Relaxed crystal structures

InGe3N3 (P63mc), relaxed in r2SCAN:
{"group": "P6_3mc", "cell": {"a": 3.04, "c": 24.42}, "sites": [["In", "2a", 0, 0, 0], ["Ge", "2a", 0, 0, 0.2378], ["Ge", "2b", "1/3", "2/3", 0.1194], ["Ge", "2b", "1/3", "2/3", 0.8563], ["N", "2a", 0, 0, 0.384], ["N", "2b", "1/3", "2/3", 0.1981], ["N", "2b", "1/3", "2/3", 0.7816]]}

InGe3N3 (P63/m), relaxed in r2SCAN:
{"group": "P6_3/m", "cell": {"a": 9.618, "c": 3.058}, "sites": [["In", "2c", "1/3", "2/3", 0.25], ["Ge", "6h", 0.1408, 0.7936, 0.25], ["N", "6h", 0.2719, 0.0168, 0.25]]}

GeN (P63/mmc), relaxed in r2SCAN:
{"group": "P6_3/mmc", "cell": {"a": 3.056, "c": 13.397}, "sites": [["Ge", "4f", "1/3", "2/3", 0.1554], ["N", "4f", "2/3", "1/3", 0.109]]}

InGe3N3 (R-3), relaxed in r2SCAN:
{"group": "R-3", "cell": {"a": 5.194, "c": 34.162}, "sites": [["In", "6c", 0, 0, 0.1557], ["Ge", "6c", 0, 0, 0.0759], ["Ge", "6c", 0, 0, 0.3699], ["Ge", "6c", 0, 0, 0.2967], ["N", "18f", 0.334, -0.0001, 0.0546]]}

InGe3N3 (P21/m), relaxed in r2SCAN:
{"group": "P2_1/m", "cell": {"a": 8.026, "b": 3.086, "c": 35.453, "beta": 87.59}, "sites": [["Ge", "2e", 0.5284, 0.25, 0.0524], ["Ge", "2e", 0.7849, 0.25, 0.9818], ["Ge", "2e", 0.9184, 0.25, 0.0646], ["N", "2e", 0.0821, 0.25, 0.9073], ["N", "2e", 0.5781, 0.25, 0.9611], ["N", "2e", 0.1066, 0.25, 0.033], ["N", "2e", 0.7435, 0.25, 0.033], ["Ge", "2e", 0.9939, 0.25, 0.2514], ["Ge", "2e", 0.2495, 0.25, 0.1793], ["Ge", "2e", 0.3882, 0.25, 0.2609], ["N", "2e", 0.5449, 0.25, 0.1042], ["N", "2e", 0.0454, 0.25, 0.1575], ["N", "2e", 0.5765, 0.25, 0.2297], ["N", "2e", 0.2095, 0.25, 0.2308], ["Ge", "2e", 0.0621, 0.25, 0.8557], ["Ge", "2e", 0.3159, 0.25, 0.7854], ["Ge", "2e", 0.454, 0.25, 0.8676], ["N", "2e", 0.6105, 0.25, 0.7105], ["N", "2e", 0.1074, 0.25, 0.7657], ["N", "2e", 0.6404, 0.25, 0.8352], ["N", "2e", 0.2775, 0.25, 0.8365], ["Ge", "2e", 0.4624, 0.75, 0.339], ["Ge", "2e", -0.0053, 0.25, 0.3223], ["Ge", "2e", 0.7711, 0.75, 0.3521], ["In", "2e", 0.211, 0.25, 0.3814], ["In", "2e", 0.7671, 0.25, 0.4234], ["In", "2e", 0.4532, 0.75, 0.4623], ["In", "2e", 1.0954, 0.25, 0.4642]]}

InGe3N3 (Pm), relaxed in r2SCAN:
{"group": "Pm", "cell": {"a": 8.004, "b": 3.079, "c": 48.398, "beta": 89.1}, "sites": [["Ge", "1a", 0.53, 0, 0.0394], ["Ge", "1a", 0.7793, 0, 0.9877], ["Ge", "1a", 0.9217, 0, 0.0483], ["N", "1a", 0.0678, 0, 0.9327], ["N", "1a", 0.5702, 0, 0.9723], ["N", "1a", 0.1054, 0, 0.0248], ["N", "1a", 0.7432, 0, 0.0251], ["Ge", "1a", 0.0186, 0, 0.1857], ["Ge", "1a", 0.2658, 0, 0.1325], ["Ge", "1a", 0.4144, 0, 0.192], ["N", "1a", 0.5527, 0, 0.0772], ["N", "1a", 0.0595, 0, 0.1163], ["N", "1a", 0.5978, 0, 0.1689], ["N", "1a", 0.2312, 0, 0.1702], ["Ge", "1a", 0.044, 0, 0.8949], ["Ge", "1a", 0.2932, 0, 0.8432], ["Ge", "1a", 0.4346, 0, 0.9041], ["N", "1a", 0.5836, 0, 0.7884], ["N", "1a", 0.0842, 0, 0.8278], ["N", "1a", 0.619, 0, 0.8808], ["N", "1a", 0.2571, 0, 0.8806], ["Ge", "1a", 0.5593, 0, 0.7506], ["Ge", "1a", 0.8056, 0, 0.6982], ["Ge", "1a", 0.9465, 0, 0.7598], ["N", "1a", 0.1107, 0, 0.6428], ["N", "1a", 0.5985, 0, 0.6822], ["N", "1a", 0.1335, 0, 0.7374], ["N", "1a", 0.7715, 0, 0.7358], ["Ge", "1b", 0.4615, 0.5, 0.9625], ["Ge", "1b", 0.2126, 0.5, 0.0141], ["Ge", "1b", 0.0702, 0.5, 0.9534], ["N", "1b", 0.9252, 0.5, 0.0688], ["N", "1b", 0.4221, 0.5, 0.0293], ["N", "1b", 0.8858, 0.5, 0.9766], ["N", "1b", 0.2483, 0.5, 0.9766], ["Ge", "1b", 0.9506, 0.5, 0.1067], ["Ge", "1b", 0.7048, 0.5, 0.1582], ["Ge", "1b", 0.5568, 0.5, 0.098], ["N", "1b", 0.419, 0.5, 0.2128], ["N", "1b", 0.9143, 0.5, 0.1732], ["N", "1b", 0.3741, 0.5, 0.1217], ["N", "1b", 0.7374, 0.5, 0.1207], ["Ge", "1b", 0.9746, 0.5, 0.8183], ["Ge", "1b", 0.7259, 0.5, 0.87], ["Ge", "1b", 0.5849, 0.5, 0.8091], ["N", "1b", 0.4372, 0.5, 0.9247], ["N", "1b", 0.936, 0.5, 0.8849], ["N", "1b", 0.3997, 0.5, 0.8321], ["N", "1b", 0.7618, 0.5, 0.8325], ["Ge", "1b", 0.4845, 0.5, 0.6734], ["Ge", "1b", 0.24, 0.5, 0.7266], ["Ge", "1b", 0.1043, 0.5, 0.665], ["N", "1b", 0.9464, 0.5, 0.7804], ["N", "1b", 0.4511, 0.5, 0.7409], ["N", "1b", 0.9122, 0.5, 0.6866], ["N", "1b", 0.2757, 0.5, 0.6894], ["N", "1b", 0.4286, 0.5, 0.6366], ["Ge", "1a", 0.3312, 0, 0.6211], ["Ge", "1a", 0.4375, 0, 0.5705], ["Ge", "1b", 0.2475, 0.5, 0.5405], ["Ge", "1b", 0.9642, 0.5, 0.5669], ["Ge", "1a", 0.7492, 0, 0.5393], ["Ge", "1b", 0.4879, 0.5, 0.2497], ["Ge", "1a", 0.0262, 0, 0.238], ["Ge", "1b", 0.8088, 0.5, 0.2637], ["Ge", "1a", 0.2609, 0, 0.2752], ["In", "1a", 0.8364, 0, 0.6165], ["In", "1b", 0.5112, 0.5, 0.3196], ["In", "1b", 0.9938, 0.5, 0.3144], ["In", "1a", 0.2403, 0, 0.3608], ["In", "1a", 0.763, 0, 0.3628], ["In", "1b", 0.4886, 0.5, 0.4058], ["In", "1b", 1.011, 0.5, 0.4072], ["In", "1a", 0.2482, 0, 0.4533], ["In", "1a", 0.7393, 0, 0.4492], ["In", "1b", 0.5043, 0.5, 0.4972], ["In", "1b", 0.9805, 0.5, 0.4964]]}

InGe3N3 (P21/m), relaxed in r2SCAN:
{"group": "P2_1/m", "cell": {"a": 8.044, "b": 3.095, "c": 34.759, "beta": 87.27}, "sites": [["Ge", "2e", 0.0145, 0.25, 0.0812], ["Ge", "2e", 0.2984, 0.25, 0.9532], ["Ge", "2e", 0.6862, 0.25, 0.9655], ["N", "2e", 0.3161, 0.25, 0.0058], ["N", "2e", 0.808, 0.25, 0.0603], ["N", "2e", 0.8768, 0.25, 0.9338], ["N", "2e", 0.513, 0.25, 0.9331], ["Ge", "2e", 0.4746, 0.25, 0.2829], ["Ge", "2e", 0.7578, 0.25, 0.1539], ["Ge", "2e", 0.1455, 0.25, 0.1655], ["N", "2e", 0.7785, 0.25, 0.2066], ["N", "2e", 0.2724, 0.25, 0.259], ["N", "2e", 0.3359, 0.25, 0.1339], ["N", "2e", 0.972, 0.25, 0.1334], ["Ge", "2e", 0.5551, 0.25, 0.8808], ["Ge", "2e", 0.8356, 0.25, 0.7535], ["Ge", "2e", 0.2236, 0.25, 0.7645], ["N", "2e", 0.8572, 0.25, 0.8059], ["N", "2e", 0.3494, 0.25, 0.8595], ["N", "2e", 0.4146, 0.25, 0.733], ["N", "2e", 0.0494, 0.25, 0.732], ["Ge", "2e", 0.4181, 0.25, 0.3533], ["Ge", "2e", 0.9132, 0.75, 0.3213], ["Ge", "2e", 0.1662, 0.75, 0.3635], ["In", "2e", 0.726, 0.25, 0.3849], ["In", "2e", 0.0606, 0.25, 0.4337], ["In", "2e", 0.4093, 0.75, 0.4485], ["In", "2e", 0.7645, 0.75, 0.4781]]}

InGe3N3 (C2/m), relaxed in r2SCAN:
{"group": "C2/m", "cell": {"a": 5.194, "b": 8.994, "c": 10.065, "beta": 90.49}, "sites": [["In", "4i", 0.2503, 0, 0.0521], ["Ge", "4i", 0.2031, 0, 0.59], ["Ge", "8j", 0.1952, 0.3379, 0.7185], ["N", "4i", 0.1647, 0, 0.3987], ["N", "8j", 0.1444, 0.3319, 0.349]]}

InGe3N3 (P21/m), relaxed in r2SCAN:
{"group": "P2_1/m", "cell": {"a": 8.003, "b": 3.102, "c": 43.515, "beta": 93.82}, "sites": [["Ge", "2e", 0.3321, 0.25, 0.1229], ["Ge", "2e", 0.5559, 0.25, 0.0655], ["Ge", "2e", 0.7293, 0.25, 0.1331], ["N", "2e", 0.8163, 0.25, 0.0046], ["N", "2e", 0.3387, 0.25, 0.0485], ["N", "2e", 0.9019, 0.25, 0.1071], ["N", "2e", 0.5389, 0.25, 0.1073], ["Ge", "2e", 0.8911, 0.25, 0.2845], ["Ge", "2e", 0.1172, 0.25, 0.227], ["Ge", "2e", 0.2971, 0.25, 0.2945], ["N", "2e", 0.3709, 0.25, 0.1652], ["N", "2e", 0.903, 0.25, 0.2085], ["N", "2e", 0.4668, 0.25, 0.2677], ["N", "2e", 0.1026, 0.25, 0.2695], ["Ge", "2e", 0.774, 0.25, 0.9624], ["Ge", "2e", -0.0025, 0.25, 0.905], ["Ge", "2e", 0.1705, 0.25, 0.9725], ["N", "2e", 0.2573, 0.25, 0.8441], ["N", "2e", 0.7801, 0.25, 0.8881], ["N", "2e", 0.3434, 0.25, 0.9466], ["N", "2e", 0.9805, 0.25, 0.9467], ["Ge", "2e", 0.2115, 0.25, 0.8019], ["Ge", "2e", 0.4338, 0.25, 0.7451], ["Ge", "2e", 0.6126, 0.25, 0.812], ["N", "2e", 0.2124, 0.25, 0.731], ["N", "2e", 0.7802, 0.25, 0.7847], ["N", "2e", 0.4202, 0.25, 0.7868], ["Ge", "2e", 0.3288, 0.75, 0.3416], ["Ge", "2e", 0.8722, 0.25, 0.3412], ["Ge", "2e", 0.6401, 0.75, 0.3575], ["In", "2e", 0.104, 0.25, 0.3905], ["In", "2e", 0.6829, 0.25, 0.4149], ["In", "2e", 0.3642, 0.75, 0.4353], ["In", "2e", 0.968, 0.75, 0.4595], ["In", "2e", 0.6817, 0.25, 0.4966]]}

InGe3N3 (P-3), relaxed in r2SCAN:
{"group": "P-3", "cell": {"a": 7.941, "c": 16.294}, "sites": [["Ge", "6g", 0.2368, 0.4053, 0.047], ["N", "6g", 0.3321, 0.0271, 0.0482], ["N", "2d", "1/3", "2/3", 0.0451], ["Ge", "6g", 0.402, 0.1626, 0.1449], ["N", "6g", 0.3041, 0.3273, 0.1407], ["N", "2d", "2/3", "1/3", 0.1558], ["Ge", "6g", 0.2595, 0.4072, 0.2413], ["N", "6g", 0.3133, 0.0179, 0.2419], ["N", "2d", "1/3", "2/3", 0.2331], ["Ge", "6g", 0.5082, 0.0891, 0.3266], ["In", "6g", 0.1323, 0.4027, 0.4611], ["In", "2c", 0, 0, 0.3356]]}

GeN (Pnnm), relaxed in r2SCAN:
{"group": "Pnnm", "cell": {"a": 4.981, "b": 7.691, "c": 3.063}, "sites": [["Ge", "4g", -0.0538, 0.1561, 0], ["N", "4g", 0.26, 0.2878, 0]]}

InGe3N3 (P21/c), relaxed in r2SCAN:
{"group": "P2_1/c", "cell": {"a": 9.956, "b": 8.966, "c": 5.218, "beta": 90.83}, "sites": [["In", "4e", 0.5346, -0.1351, 0.3073], ["Ge", "4e", 0.0802, 0.8403, 0.3339], ["Ge", "4e", 0.2176, 0.99, 0.8354], ["Ge", "4e", 0.2073, 0.1696, 0.3457], ["N", "4e", 0.1323, 0.8296, 0.6698], ["N", "4e", 0.1464, 1.0018, 0.1677], ["N", "4e", 0.1117, 0.1606, 0.6711]]}

KGe3N3 (P21/c), relaxed in r2SCAN:
{"group": "P2_1/c", "cell": {"a": 9.27, "b": 9.028, "c": 5.253, "beta": 87.59}, "sites": [["K", "4e", 0.433, -0.1395, 0.2868], ["Ge", "4e", 0.072, 0.8413, 0.3218], ["Ge", "4e", 0.2334, 0.9846, 0.8145], ["Ge", "4e", 0.236, 0.1667, 0.3211], ["N", "4e", 0.1394, 0.8237, 0.6455], ["N", "4e", 0.1546, 0.9997, 0.1571], ["N", "4e", 0.1324, 0.1599, 0.6608]]}

KGe3N3 (C2/m), relaxed in r2SCAN:
{"group": "C2/m", "cell": {"a": 5.19, "b": 9.043, "c": 9.961, "beta": 91.77}, "sites": [["K", "4i", 0.2423, 0, -0.0944], ["Ge", "4i", 0.2171, 0, 0.5823], ["Ge", "8j", 0.2143, 0.3369, 0.7286], ["N", "4i", 0.1501, 0, 0.3919], ["N", "8j", 0.1338, 0.3369, 0.3427]]}

InGe3N3 (C2/c), relaxed in r2SCAN:
{"group": "C2/c", "cell": {"a": 21.395, "b": 9, "c": 5.217, "beta": 83.21}, "sites": [["In", "8f", 0.4649, 0.3438, 0.5082], ["Ge", "8f", 0.286, 0.0907, 0.3101], ["Ge", "8f", 0.3509, 0.2375, 0.7778], ["Ge", "8f", 0.3487, 0.4182, 0.2936], ["N", "8f", 0.3099, 0.0793, 0.6341], ["N", "8f", 0.3194, 0.2507, 0.1295], ["N", "8f", 0.3037, 0.4102, 0.6451]]}

InGe3N3 (P21/c), relaxed in r2SCAN:
{"group": "P2_1/c", "cell": {"a": 32.068, "b": 5.522, "c": 5.083, "beta": 90.3}, "sites": [["In", "4e", 0.0421, 0.0876, 0.0121], ["In", "4e", 0.0899, 0.5883, 0.0174], ["Ge", "4e", 0.1679, 0.0758, 0.4543], ["Ge", "4e", 0.2193, 0.5774, 0.4538], ["Ge", "4e", 0.2909, 0.0763, 0.0277], ["Ge", "4e", 0.3418, 0.5763, 0.0294], ["Ge", "4e", 0.4134, 0.0762, 0.4622], ["Ge", "4e", 0.4642, 0.5763, 0.4639], ["N", "4e", 0.1786, 0.1207, 0.0979], ["N", "4e", 0.2096, 0.6203, 0.098], ["N", "4e", 0.3017, 0.1246, 0.3805], ["N", "4e", 0.3312, 0.6241, 0.382], ["N", "4e", 0.424, 0.1241, 0.1095], ["N", "4e", 0.4536, 0.624, 0.1105]]}
